Relaxed structures from a DFT study of Si at the Σ7 (321)[-111] symmetric tilt grain boundary in bcc Mo

They can include metastable forms and reference structures, such as a clean host or a free molecule. Learned potentials proposed many of the starting structures, and made any amorphous part.

A periodic cell (Mo149Si), relaxed in r2SCAN with the first 20 atoms held:
150
Lattice="7.2764 6.8065 0 -6.3669 6.8065 0 0 0 25.7458" pbc="T T T"
Mo -0.894 1.156 0.536
Mo -4.533 7.961 0.536
Mo -1.804 7.962 0.536
Mo 0.925 7.962 0.536
Mo 3.654 7.962 0.536
Mo -1.869 3.673 0.943
Mo 0.859 3.672 0.943
Mo 3.588 3.673 0.943
Mo -0.05 10.479 0.943
Mo 2.678 10.479 0.943
Mo 0.036 1.312 23.963
Mo -3.602 8.119 23.963
Mo -0.873 8.119 23.963
Mo 1.855 8.119 23.963
Mo 4.584 8.119 23.963
Mo -2.767 5.698 24.999
Mo -0.039 5.698 24.999
Mo 2.69 5.698 24.999
Mo 5.419 5.698 24.999
Mo 1.78 12.504 24.999
Mo -5.47 5.995 2.046
Mo -2.741 5.996 2.046
Mo -0.013 5.995 2.045
Mo 2.716 5.996 2.046
Mo 5.445 5.995 2.046
Mo -0.016 1.682 2.902
Mo -3.654 8.488 2.901
Mo -0.925 8.489 2.901
Mo 1.804 8.488 2.901
Mo 4.532 8.489 2.901
Mo -3.642 4.067 3.642
Mo -0.913 4.067 3.641
Mo 1.815 4.068 3.641
Mo -1.824 10.874 3.642
Mo 0.905 10.874 3.642
Mo -4.57 6.501 4.543
Mo -1.841 6.501 4.543
Mo 0.888 6.501 4.544
Mo 3.616 6.501 4.545
Mo 6.344 6.501 4.545
Mo -1.839 2.134 5.381
Mo 0.89 2.135 5.379
Mo -2.748 8.941 5.38
Mo -0.019 8.941 5.38
Mo 2.709 8.941 5.38
Mo -2.738 4.552 6.199
Mo -0.009 4.552 6.201
Mo 2.72 4.552 6.203
Mo -0.919 11.359 6.199
Mo 1.809 11.358 6.199
Mo -0.012 0.187 7.058
Mo -3.651 6.994 7.057
Mo -0.921 6.992 7.056
Mo 1.809 6.992 7.058
Mo 4.537 6.993 7.06
Mo -0.922 2.613 7.926
Mo 1.807 2.615 7.926
Mo -1.83 9.419 7.927
Mo 0.9 9.416 7.926
Mo 3.627 9.417 7.928
Mo -4.552 5.023 8.71
Mo -1.825 5.025 8.712
Mo 0.907 5.024 8.716
Mo 3.635 5.024 8.718
Mo -0.005 11.831 8.714
Mo -5.455 7.493 9.573
Mo -2.728 7.487 9.57
Mo 0.006 7.483 9.572
Mo 2.737 7.482 9.581
Mo 5.459 7.486 9.579
Mo -2.721 3.062 10.542
Mo 0.007 3.066 10.534
Mo 2.737 3.072 10.533
Mo -0.902 9.866 10.529
Mo 1.827 9.867 10.537
Mo -3.676 5.471 11.103
Mo -0.941 5.472 11.104
Mo 1.807 5.47 11.127
Mo 4.533 5.465 11.138
Mo 0.869 12.27 11.11
Mo -0.871 1.086 12.132
Mo -4.505 7.912 12.13
Mo -1.791 7.906 12.112
Mo 0.957 7.905 12.134
Mo 3.686 7.905 12.142
Mo -2.749 5.673 13.419
Mo 0.002 5.681 13.415
Mo 1.783 12.484 13.422
Mo 2.761 5.66 13.477
Mo 5.447 5.665 13.465
Mo 0.081 9.916 13.743
Mo 0.955 3.14 13.788
Mo -1.764 3.162 13.81
Mo -2.681 9.966 13.822
Mo 2.797 9.952 13.785
Mo -4.537 7.635 14.914
Mo -1.799 7.634 14.909
Mo 0.934 7.635 14.921
Mo 3.654 7.634 14.933
Mo 6.373 7.65 14.928
Mo -3.635 5.139 15.767
Mo -0.891 5.136 15.768
Mo 1.803 5.139 15.791
Si 4.499 5.129 15.823
Mo 0.911 11.941 15.766
Mo 0.009 2.754 16.51
Mo 2.768 2.785 16.483
Mo -0.892 9.554 16.499
Mo 1.812 9.565 16.493
Mo 4.548 9.57 16.509
Mo -5.426 7.138 17.399
Mo -2.703 7.12 17.404
Mo 0.017 7.13 17.408
Mo 2.775 7.103 17.395
Mo 5.488 7.132 17.419
Mo -1.803 4.68 18.237
Mo -0.006 11.496 18.205
Mo 2.745 11.487 18.239
Mo 0.923 4.67 18.256
Mo 3.649 4.676 18.263
Mo -0.904 2.251 19.06
Mo 1.828 2.259 19.059
Mo -1.804 9.063 19.058
Mo 0.931 9.057 19.05
Mo 3.646 9.069 19.056
Mo -3.625 6.618 19.915
Mo -0.897 6.623 19.918
Mo 1.831 6.626 19.918
Mo 4.561 6.62 19.926
Mo 0.925 13.427 19.92
Mo -2.716 4.184 20.784
Mo 0.017 4.19 20.79
Mo 2.744 4.183 20.791
Mo -0.895 10.993 20.787
Mo 1.823 10.995 20.768
Mo 0.914 1.772 21.562
Mo -2.725 8.584 21.569
Mo 0.007 8.583 21.567
Mo 2.732 8.583 21.569
Mo 5.462 8.582 21.569
Mo -4.547 6.107 22.431
Mo -1.817 6.111 22.434
Mo 0.913 6.108 22.429
Mo 3.638 6.109 22.43
Mo 6.369 6.109 22.431
Mo -0.917 3.731 23.402
Mo 1.812 3.731 23.41
Mo -1.827 10.536 23.395
Mo 0.902 10.536 23.4
Mo 3.63 10.537 23.398

A periodic cell (Mo149Si), relaxed in r2SCAN with the first 20 atoms held:
150
Lattice="7.2764 6.8065 0 -6.3669 6.8065 0 0 0 25.7458" pbc="T T T"
Mo -0.894 1.156 0.536
Mo -4.533 7.961 0.536
Mo -1.804 7.962 0.536
Mo 0.925 7.962 0.536
Mo 3.654 7.962 0.536
Mo -1.869 3.673 0.943
Mo 0.859 3.672 0.943
Mo 3.588 3.673 0.943
Mo -0.05 10.479 0.943
Mo 2.678 10.479 0.943
Mo 0.036 1.312 23.963
Mo -3.602 8.119 23.963
Mo -0.873 8.119 23.963
Mo 1.855 8.119 23.963
Mo 4.584 8.119 23.963
Mo -2.767 5.698 24.999
Mo -0.039 5.698 24.999
Mo 2.69 5.698 24.999
Mo 5.419 5.698 24.999
Mo 1.78 12.504 24.999
Mo -5.471 6.009 2.044
Mo -2.742 6.009 2.042
Mo -0.014 6.01 2.045
Mo 2.716 6.01 2.044
Mo 5.444 6.01 2.045
Mo -0.019 1.706 2.896
Mo -3.656 8.511 2.895
Mo -0.928 8.512 2.895
Mo 1.801 8.512 2.895
Mo 4.53 8.512 2.896
Mo -3.645 4.093 3.637
Mo -0.917 4.094 3.638
Mo 1.812 4.092 3.636
Mo -1.827 10.899 3.636
Mo 0.903 10.899 3.635
Mo -4.573 6.534 4.537
Mo -1.845 6.534 4.538
Mo 0.884 6.535 4.535
Mo 3.612 6.535 4.535
Mo 6.342 6.534 4.536
Mo -1.842 2.175 5.375
Mo 0.886 2.175 5.372
Mo -2.754 8.98 5.374
Mo -0.023 8.98 5.372
Mo 2.706 8.981 5.373
Mo -2.741 4.595 6.192
Mo -0.013 4.595 6.192
Mo 2.715 4.597 6.19
Mo -0.92 11.404 6.187
Mo 1.807 11.403 6.19
Mo -0.927 7.042 7.046
Mo 1.802 7.046 7.048
Mo 4.533 7.045 7.047
Mo -0.013 0.24 7.05
Mo -3.655 7.045 7.052
Mo -0.926 2.668 7.924
Mo 1.804 2.671 7.93
Mo -1.835 9.476 7.914
Mo 0.893 9.474 7.918
Mo 3.621 9.476 7.922
Mo -4.551 5.074 8.695
Mo -1.827 5.077 8.698
Mo 0.896 5.082 8.692
Mo 3.628 5.08 8.681
Mo -0.004 11.889 8.689
Mo -5.461 7.559 9.568
Mo -2.727 7.561 9.56
Mo -0.007 7.561 9.565
Mo 2.723 7.559 9.56
Mo 5.449 7.558 9.564
Mo 2.744 3.128 10.53
Mo -0.893 9.93 10.519
Mo 1.837 9.918 10.545
Mo -2.719 3.115 10.563
Mo 0.006 3.115 10.554
Mo -3.683 5.546 11.076
Mo -0.958 5.557 11.083
Mo 1.774 5.552 11.065
Mo 4.508 5.554 11.054
Mo 0.871 12.351 11.074
Mo -0.873 1.102 12.145
Mo -4.495 7.932 12.129
Mo 0.947 7.922 12.136
Mo -1.793 7.958 12.132
Mo 3.676 7.907 12.154
Mo 2.711 5.527 13.39
Mo 5.41 5.504 13.384
Mo -2.748 5.607 13.387
Mo 0 5.612 13.393
Mo 1.79 12.419 13.391
Mo -1.765 3.103 13.839
Mo 2.757 9.914 13.84
Mo 0.937 3.116 13.852
Mo 0.042 9.883 13.87
Si -2.718 9.886 13.971
Mo -4.527 7.602 14.893
Mo -1.815 7.567 14.932
Mo 0.928 7.563 14.911
Mo 3.64 7.557 14.898
Mo 6.357 7.555 14.889
Mo -3.626 5.086 15.753
Mo -0.902 5.09 15.763
Mo 1.826 5.094 15.792
Mo 4.547 5.079 15.781
Mo 0.93 11.901 15.758
Mo -0.002 2.692 16.517
Mo 2.728 2.699 16.539
Mo -0.91 9.51 16.518
Mo 1.829 9.501 16.514
Mo 4.554 9.502 16.505
Mo -5.438 7.077 17.395
Mo -2.706 7.069 17.412
Mo 0.025 7.068 17.41
Mo 2.752 7.077 17.41
Mo 5.478 7.067 17.404
Mo -1.802 4.632 18.243
Mo 0.023 11.444 18.245
Mo 2.748 11.439 18.241
Mo 0.925 4.638 18.252
Mo 3.657 4.638 18.265
Mo -0.9 2.22 19.062
Mo 1.829 2.218 19.07
Mo -1.808 9.025 19.071
Mo 0.916 9.026 19.058
Mo 3.65 9.024 19.061
Mo -3.628 6.587 19.916
Mo -0.897 6.586 19.924
Mo 1.83 6.588 19.925
Mo 4.563 6.587 19.921
Mo 0.922 13.392 19.919
Mo -2.716 4.162 20.79
Mo 0.013 4.159 20.792
Mo 2.742 4.161 20.795
Mo -0.892 10.967 20.794
Mo 1.834 10.966 20.79
Mo 0.914 1.751 21.574
Mo -2.723 8.558 21.571
Mo 0.007 8.559 21.573
Mo 2.735 8.559 21.571
Mo 5.463 8.557 21.571
Mo -4.548 6.095 22.436
Mo -1.82 6.094 22.435
Mo 0.91 6.094 22.439
Mo 3.638 6.093 22.438
Mo 6.367 6.093 22.437
Mo -0.918 3.722 23.406
Mo 1.812 3.721 23.407
Mo -1.825 10.528 23.408
Mo 0.904 10.528 23.409
Mo 3.631 10.528 23.408

A slab (Mo149Si), relaxed in r2SCAN with the first 20 atoms held:
150
Lattice="7.2764 6.8065 0 -6.3669 6.8065 0 0 0 37.22" pbc="T T F"
Mo 0.014 1.483 17.141
Mo -3.624 8.29 17.141
Mo -0.895 8.29 17.141
Mo 1.833 8.29 17.141
Mo 4.562 8.29 17.141
Mo -2.746 5.765 18.059
Mo -0.018 5.765 18.059
Mo 2.711 5.765 18.059
Mo 5.44 5.765 18.059
Mo 1.801 12.571 18.059
Mo -0.871 1.008 19.441
Mo -4.51 7.814 19.441
Mo -1.781 7.814 19.441
Mo 0.948 7.814 19.441
Mo 3.676 7.814 19.441
Mo -1.858 3.556 19.504
Mo 0.871 3.555 19.504
Mo 3.599 3.556 19.504
Mo -0.039 10.362 19.504
Mo 2.69 10.362 19.504
Mo -2.736 5.762 6.498
Mo -0.015 5.76 6.533
Si 2.71 5.775 6.54
Mo 5.409 5.785 6.531
Mo 1.823 12.58 6.5
Mo -1.848 3.381 7.239
Mo 2.692 10.198 7.244
Mo 0.927 3.42 7.251
Mo -2.719 10.177 7.262
Mo -0.025 10.187 7.254
Mo 0.974 7.712 7.931
Mo -4.536 7.752 7.948
Mo -0.89 0.965 7.95
Mo -1.8 7.756 7.952
Mo 3.679 7.77 7.96
Mo -3.594 5.333 8.816
Mo -0.878 5.324 8.831
Mo 4.547 5.33 8.811
Mo 0.942 12.141 8.811
Mo 1.832 5.316 8.91
Mo 0.042 2.893 9.644
Mo -0.857 9.695 9.645
Mo -2.684 2.898 9.654
Mo 2.78 2.883 9.658
Mo 1.867 9.707 9.651
Mo -5.422 7.269 10.495
Mo -2.691 7.274 10.498
Mo 0.035 7.279 10.495
Mo 2.764 7.275 10.512
Mo 5.491 7.276 10.503
Mo -1.803 4.832 11.374
Mo 0.927 4.826 11.369
Mo 3.659 4.825 11.381
Mo 0.01 11.638 11.36
Mo 2.743 11.636 11.365
Mo -0.896 2.402 12.193
Mo 1.83 2.401 12.199
Mo -1.805 9.208 12.202
Mo 0.921 9.21 12.2
Mo 3.65 9.206 12.195
Mo -3.63 6.778 13.04
Mo -0.897 6.774 13.037
Mo 1.828 6.78 13.037
Mo 4.559 6.778 13.037
Mo 0.92 13.582 13.038
Mo -2.714 4.347 13.892
Mo 0.014 4.345 13.906
Mo 2.744 4.347 13.89
Mo -0.891 11.152 13.894
Mo 1.834 11.153 13.891
Mo 0.92 1.926 14.704
Mo -2.716 8.731 14.703
Mo 0.011 8.732 14.705
Mo 2.74 8.733 14.704
Mo 5.467 8.731 14.706
Mo -4.546 6.284 15.542
Mo -1.82 6.285 15.546
Mo 0.912 6.284 15.544
Mo 3.639 6.283 15.542
Mo 6.369 6.285 15.541
Mo -0.894 3.864 16.468
Mo 1.838 3.861 16.48
Mo -1.803 10.671 16.473
Mo 0.925 10.67 16.474
Mo 3.653 10.669 16.474
Mo -2.749 5.81 20.867
Mo -0.02 5.81 20.867
Mo 2.708 5.81 20.867
Mo 5.438 5.81 20.866
Mo 1.8 12.616 20.866
Mo 0.006 1.531 21.752
Mo -3.633 8.337 21.752
Mo -0.904 8.337 21.752
Mo 1.825 8.337 21.752
Mo 4.553 8.337 21.752
Mo -3.628 3.906 22.44
Mo -0.899 3.906 22.44
Mo 1.829 3.906 22.439
Mo -1.809 10.713 22.439
Mo 0.92 10.712 22.439
Mo -4.561 6.331 23.366
Mo -1.833 6.331 23.366
Mo 0.896 6.332 23.366
Mo 3.625 6.331 23.366
Mo 6.354 6.332 23.366
Mo -1.83 1.97 24.19
Mo 0.899 1.97 24.19
Mo -2.739 8.777 24.19
Mo -0.011 8.777 24.19
Mo 2.718 8.777 24.19
Mo -2.733 4.385 25.005
Mo -0.004 4.385 25.005
Mo 2.724 4.385 25.005
Mo -0.914 11.191 25.005
Mo 1.815 11.191 25.005
Mo -0.007 0.011 25.859
Mo -3.645 6.817 25.859
Mo -0.916 6.817 25.859
Mo 1.812 6.817 25.859
Mo 4.541 6.817 25.859
Mo -0.895 2.453 26.721
Mo 1.834 2.453 26.721
Mo -1.804 9.259 26.721
Mo 0.924 9.259 26.721
Mo 3.653 9.259 26.721
Mo -4.524 4.878 27.568
Mo -1.795 4.878 27.567
Mo 0.934 4.878 27.568
Mo 3.662 4.878 27.568
Mo 0.024 11.685 27.568
Mo -5.439 7.314 28.402
Mo -2.711 7.314 28.402
Mo 0.018 7.314 28.402
Mo 2.746 7.314 28.402
Mo 5.475 7.314 28.402
Mo -2.734 2.933 29.27
Mo -0.006 2.933 29.27
Mo 2.723 2.933 29.27
Mo -0.915 9.739 29.27
Mo 1.813 9.739 29.27
Mo -3.694 5.358 29.974
Mo -0.966 5.358 29.974
Mo 1.763 5.358 29.974
Mo 4.491 5.358 29.974
Mo 0.853 12.165 29.974
Mo -4.576 7.756 30.718
Mo -1.847 7.756 30.718
Mo 0.882 7.756 30.718
Mo 3.61 7.756 30.718
Mo 6.339 7.756 30.718

A slab (Mo150Si), relaxed in r2SCAN with the first 20 atoms held:
151
Lattice="7.2764 6.8065 0 -6.3669 6.8065 0 0 0 37.22" pbc="T T F"
Mo 0.014 1.483 17.141
Mo -3.624 8.29 17.141
Mo -0.895 8.29 17.141
Mo 1.833 8.29 17.141
Mo 4.562 8.29 17.141
Mo -2.746 5.765 18.059
Mo -0.018 5.765 18.059
Mo 2.711 5.765 18.059
Mo 5.44 5.765 18.059
Mo 1.801 12.571 18.059
Mo -0.871 1.008 19.441
Mo -4.51 7.814 19.441
Mo -1.781 7.814 19.441
Mo 0.948 7.814 19.441
Mo 3.676 7.814 19.441
Mo -1.858 3.556 19.504
Mo 0.871 3.555 19.504
Mo 3.599 3.556 19.504
Mo -0.039 10.362 19.504
Mo 2.69 10.362 19.504
Mo -2.735 5.774 6.503
Mo -0.006 5.774 6.503
Mo 2.723 5.774 6.503
Mo 5.451 5.774 6.503
Mo 1.813 12.581 6.503
Mo -1.853 3.375 7.246
Mo 0.876 3.375 7.246
Mo 3.605 3.375 7.246
Mo -0.034 10.181 7.246
Mo 2.695 10.181 7.246
Mo -4.537 7.757 7.955
Mo -1.808 7.757 7.955
Mo 0.92 7.757 7.955
Mo 3.649 7.757 7.955
Mo 6.378 7.757 7.955
Mo -3.601 5.328 8.821
Mo -0.872 5.328 8.821
Mo 1.857 5.328 8.821
Mo 4.585 5.328 8.821
Mo 0.947 12.135 8.821
Mo -2.687 2.897 9.653
Mo 0.042 2.897 9.653
Mo 2.77 2.897 9.653
Mo -0.868 9.704 9.653
Mo 1.861 9.704 9.653
Mo -5.424 7.271 10.501
Mo -2.695 7.271 10.501
Mo 0.034 7.271 10.501
Mo 2.762 7.271 10.501
Mo 5.491 7.271 10.501
Mo -1.807 4.832 11.369
Mo 0.922 4.832 11.369
Mo 3.65 4.832 11.369
Mo 0.012 11.638 11.369
Mo 2.741 11.638 11.369
Mo -0.899 2.402 12.2
Mo 1.83 2.402 12.2
Mo -1.808 9.209 12.2
Mo 0.921 9.209 12.2
Mo 3.649 9.209 12.2
Mo -3.63 6.78 13.039
Mo -0.901 6.78 13.039
Mo 1.827 6.78 13.039
Mo 4.556 6.78 13.039
Mo 0.918 13.586 13.039
Mo -2.714 4.348 13.892
Mo 0.015 4.347 13.892
Mo 2.743 4.347 13.892
Mo -0.895 11.154 13.892
Mo 1.834 11.154 13.892
Mo 0.92 1.928 14.705
Mo -2.718 8.734 14.705
Mo 0.011 8.734 14.705
Mo 2.739 8.734 14.705
Mo 5.468 8.734 14.705
Mo -4.545 6.285 15.542
Mo -1.817 6.285 15.542
Mo 0.912 6.285 15.543
Mo 3.64 6.285 15.543
Mo 6.369 6.285 15.542
Mo -0.894 3.864 16.474
Mo 1.834 3.864 16.474
Mo -1.804 10.671 16.473
Mo 0.925 10.671 16.473
Mo 3.653 10.671 16.473
Mo -2.754 5.81 20.867
Mo -0.023 5.811 20.867
Mo 2.705 5.811 20.868
Mo 5.435 5.811 20.869
Mo 1.797 12.616 20.867
Mo 0.002 1.531 21.75
Mo -3.637 8.338 21.751
Mo -0.905 8.339 21.751
Mo 1.824 8.339 21.752
Mo 4.55 8.339 21.753
Mo -3.632 3.907 22.44
Mo -0.905 3.907 22.434
Mo 1.826 3.907 22.44
Mo -1.812 10.713 22.442
Mo 0.917 10.713 22.441
Mo -4.565 6.332 23.367
Mo -1.836 6.335 23.366
Mo 0.893 6.332 23.367
Mo 3.622 6.334 23.367
Mo 6.348 6.331 23.364
Mo -1.835 1.97 24.192
Mo 0.893 1.973 24.188
Mo -2.736 8.779 24.184
Mo -0.008 8.778 24.189
Mo 2.714 8.778 24.196
Mo -2.735 4.387 25.009
Mo -0.012 4.394 25.003
Mo 2.724 4.389 25.006
Mo -0.914 11.191 25.012
Mo 1.812 11.193 25.011
Mo -3.646 6.82 25.859
Mo -0.917 6.824 25.861
Mo 1.808 6.82 25.863
Mo 4.535 6.817 25.871
Mo 7.267 6.812 25.866
Mo 1.819 2.447 26.689
Mo -0.908 2.455 26.721
Mo -1.799 9.256 26.718
Mo 0.922 9.264 26.737
Mo 3.642 9.265 26.728
Mo -4.524 4.891 27.578
Mo -1.804 4.888 27.568
Mo 0.928 4.89 27.561
Mo 3.665 4.883 27.556
Mo 0.016 11.692 27.578
Mo -5.454 7.311 28.394
Mo -2.707 7.311 28.395
Mo 0.031 7.297 28.417
Mo 2.751 7.305 28.432
Mo 5.478 7.331 28.394
Mo 2.667 2.911 29.139
Mo -0.044 2.94 29.239
Mo -0.89 9.742 29.318
Mo 4.516 9.745 29.274
Mo 1.813 9.756 29.283
Mo -0.94 5.328 29.976
Mo 1.783 5.321 30.041
Mo -3.693 5.403 29.999
Mo 4.503 5.352 30.038
Mo 0.88 12.196 29.991
Mo 0.881 7.735 30.741
Mo 3.597 7.762 30.729
Mo 6.361 7.777 30.705
Mo -1.836 7.789 30.755
Mo -4.543 7.854 30.756
Si -2.646 10.144 31.376

A slab (Mo149Si), relaxed in r2SCAN with the first 20 atoms held:
150
Lattice="7.2764 6.8065 0 -6.3669 6.8065 0 0 0 37.22" pbc="T T F"
Mo 0.014 1.483 17.141
Mo -3.624 8.29 17.141
Mo -0.895 8.29 17.141
Mo 1.833 8.29 17.141
Mo 4.562 8.29 17.141
Mo -2.746 5.765 18.059
Mo -0.018 5.765 18.059
Mo 2.711 5.765 18.059
Mo 5.44 5.765 18.059
Mo 1.801 12.571 18.059
Mo -0.871 1.008 19.441
Mo -4.51 7.814 19.441
Mo -1.781 7.814 19.441
Mo 0.948 7.814 19.441
Mo 3.676 7.814 19.441
Mo -1.858 3.556 19.504
Mo 0.871 3.555 19.504
Mo 3.599 3.556 19.504
Mo -0.039 10.362 19.504
Mo 2.69 10.362 19.504
Mo -2.734 5.775 6.504
Mo -0.005 5.775 6.504
Mo 2.723 5.775 6.504
Mo 5.452 5.775 6.504
Mo 1.814 12.582 6.504
Mo -1.852 3.376 7.246
Mo 0.877 3.376 7.246
Mo 3.605 3.376 7.246
Mo -0.033 10.182 7.246
Mo 2.696 10.182 7.246
Mo -4.536 7.758 7.955
Mo -1.808 7.758 7.955
Mo 0.921 7.758 7.955
Mo 3.65 7.758 7.955
Mo 6.378 7.758 7.955
Mo -3.6 5.329 8.821
Mo -0.871 5.329 8.821
Mo 1.857 5.329 8.821
Mo 4.586 5.329 8.821
Mo 0.948 12.136 8.821
Mo -2.687 2.898 9.653
Mo 0.042 2.898 9.653
Mo 2.771 2.898 9.653
Mo -0.868 9.705 9.653
Mo 1.861 9.705 9.653
Mo -5.423 7.271 10.501
Mo -2.694 7.271 10.501
Mo 0.034 7.271 10.501
Mo 2.763 7.271 10.501
Mo 5.492 7.271 10.501
Mo -1.806 4.832 11.369
Mo 0.922 4.832 11.369
Mo 3.651 4.832 11.369
Mo 0.013 11.639 11.369
Mo 2.741 11.639 11.369
Mo -0.898 2.403 12.2
Mo 1.831 2.403 12.2
Mo -1.808 9.209 12.2
Mo 0.921 9.209 12.2
Mo 3.65 9.209 12.2
Mo -3.63 6.78 13.039
Mo -0.901 6.78 13.039
Mo 1.827 6.78 13.039
Mo 4.556 6.78 13.039
Mo 0.918 13.587 13.039
Mo -2.714 4.348 13.892
Mo 0.015 4.348 13.892
Mo 2.744 4.348 13.891
Mo -0.894 11.154 13.892
Mo 1.834 11.154 13.892
Mo 0.92 1.928 14.705
Mo -2.718 8.735 14.705
Mo 0.011 8.734 14.705
Mo 2.74 8.734 14.705
Mo 5.468 8.735 14.705
Mo -4.545 6.285 15.543
Mo -1.816 6.285 15.542
Mo 0.912 6.285 15.542
Mo 3.641 6.285 15.542
Mo 6.369 6.285 15.542
Mo -0.895 3.864 16.473
Mo 1.833 3.865 16.474
Mo -1.804 10.67 16.473
Mo 0.925 10.671 16.473
Mo 3.653 10.671 16.473
Mo -2.744 5.807 20.866
Mo -0.02 5.808 20.863
Mo 2.712 5.808 20.863
Mo 5.441 5.807 20.863
Mo 1.805 12.615 20.864
Mo 0.012 1.525 21.752
Mo -3.629 8.331 21.754
Mo -0.899 8.332 21.754
Mo 1.829 8.334 21.751
Mo 4.559 8.334 21.752
Mo -3.621 3.904 22.44
Mo -0.892 3.902 22.438
Mo 1.834 3.9 22.424
Mo -1.805 10.708 22.441
Mo 0.929 10.709 22.438
Mo -4.551 6.324 23.368
Mo -1.825 6.329 23.368
Mo 0.905 6.324 23.369
Mo 3.631 6.328 23.361
Mo 6.365 6.326 23.363
Mo -1.82 1.968 24.189
Mo 0.907 1.968 24.195
Mo -2.731 8.775 24.193
Mo -0.002 8.776 24.189
Mo 2.726 8.776 24.19
Mo -2.715 4.378 25.012
Mo 0.011 4.385 25.007
Mo 2.737 4.382 25.003
Mo -0.902 11.185 24.993
Mo 1.82 11.188 25.015
Mo 4.55 6.82 25.837
Mo 0.005 0.009 25.853
Mo -3.634 6.81 25.863
Mo -0.906 6.815 25.866
Mo 1.819 6.821 25.85
Mo -0.882 2.447 26.727
Mo 1.845 2.447 26.73
Mo -1.79 9.252 26.723
Mo 0.938 9.25 26.724
Mo 3.668 9.264 26.721
Mo 3.666 4.868 27.503
Mo -4.51 4.876 27.566
Mo -1.783 4.874 27.583
Mo 0.942 4.867 27.563
Mo 0.009 11.689 27.567
Mo -5.417 7.321 28.404
Mo -2.691 7.308 28.413
Mo 0.038 7.308 28.401
Mo 2.779 7.282 28.381
Mo 5.483 7.309 28.373
Mo -2.72 2.933 29.286
Mo 0.013 2.936 29.291
Mo 2.764 2.97 29.274
Mo 1.833 9.723 29.274
Mo -0.904 9.751 29.267
Mo 1.806 5.375 29.949
Mo 0.879 12.139 29.944
Si 4.527 5.316 29.982
Mo -3.696 5.355 29.99
Mo -0.93 5.358 29.984
Mo -4.585 7.739 30.706
Mo -1.827 7.731 30.708
Mo 3.59 7.705 30.697
Mo 6.281 7.669 30.683
Mo 0.923 7.776 30.719
